Relaxed crystal structures

YNiSi (Pnma), relaxed in r2SCAN:
{"group": "Pnma", "cell": {"a": 6.875, "b": 4.14, "c": 7.15}, "sites": [["Y", "4c", -0.0087, 0.25, 0.7022], ["Ni", "4c", 0.1853, 0.25, 0.0809], ["Si", "4c", 0.8083, 0.25, 0.0881]]}

YIrSi (Pnma), relaxed in r2SCAN:
{"group": "Pnma", "cell": {"a": 6.854, "b": 4.222, "c": 7.426}, "sites": [["Y", "4c", 0.0011, 0.25, 0.6877], ["Ir", "4c", 0.1558, 0.25, 0.0665], ["Si", "4c", 0.8001, 0.25, 0.1086]]}

YHO (F-43m), relaxed in r2SCAN:
{"group": "F-43m", "cell": {"a": 5.277}, "sites": [["O", "4a", 0, 0, 0], ["Y", "4c", 0.25, 0.25, 0.25], ["H", "4b", 0.5, 0.5, 0.5]]}

YOsIr (Imma), relaxed in r2SCAN:
{"group": "Imma", "cell": {"a": 5.439, "b": 5.118, "c": 7.719}, "sites": [["Y", "4e", 0, 0.25, 0.1278], ["Os", "4b", 0, 0, 0.5], ["Ir", "4d", 0.25, 0.25, 0.75]]}

YReIr (Imma), no spin, relaxed in r2SCAN:
{"group": "Imma", "cell": {"a": 5.57, "b": 5.098, "c": 7.703}, "sites": [["Y", "4e", 0, 0.25, 0.1283], ["Re", "4b", 0, 0, 0.5], ["Ir", "4d", 0.25, 0.25, 0.75]]}

YRhIr (Imma), relaxed in r2SCAN:
{"group": "Imma", "cell": {"a": 5.313, "b": 5.302, "c": 7.539}, "sites": [["Y", "4e", 0, 0.25, 0.1239], ["Rh", "4b", 0, 0, 0.5], ["Ir", "4d", 0.25, 0.25, 0.75]]}

YRhIr (Cmcm), no spin, relaxed in r2SCAN:
{"group": "Cmcm", "cell": {"a": 5.324, "b": 9.205, "c": 8.67}, "sites": [["Y", "8f", 0, 0.3334, 0.0676], ["Rh", "4a", 0, 0, 0], ["Rh", "4c", 0, 0.8307, 0.25], ["Ir", "8g", 0.2548, 0.0838, 0.25]]}

YReOs (P3m1), relaxed in r2SCAN:
{"group": "P3m1", "cell": {"a": 5.357, "c": 8.793}, "sites": [["Y", "1b", "1/3", "2/3", 0.066], ["Y", "1b", "1/3", "2/3", 0.444], ["Y", "1c", "2/3", "1/3", 0.5687], ["Y", "1c", "2/3", "1/3", 0.9332], ["Re", "1a", 0, 0, 0.0006], ["Os", "1a", 0, 0, 0.5064], ["Re", "3d", 0.8288, 0.1712, 0.2518], ["Os", "3d", 0.1722, 0.8278, 0.7547]]}

YOF (F-43m), relaxed in r2SCAN:
{"group": "F-43m", "cell": {"a": 5.382}, "sites": [["O", "4a", 0, 0, 0], ["Y", "4c", 0.25, 0.25, 0.25], ["F", "4b", 0.5, 0.5, 0.5]]}

YHO (Pnma), relaxed in r2SCAN:
{"group": "Pnma", "cell": {"a": 7.518, "b": 3.755, "c": 5.315}, "sites": [["Y", "4c", 0.1259, 0.25, 0.278], ["O", "4c", 0.3567, 0.25, 0.0114], ["H", "4c", 0.3984, 0.25, 0.5122]]}
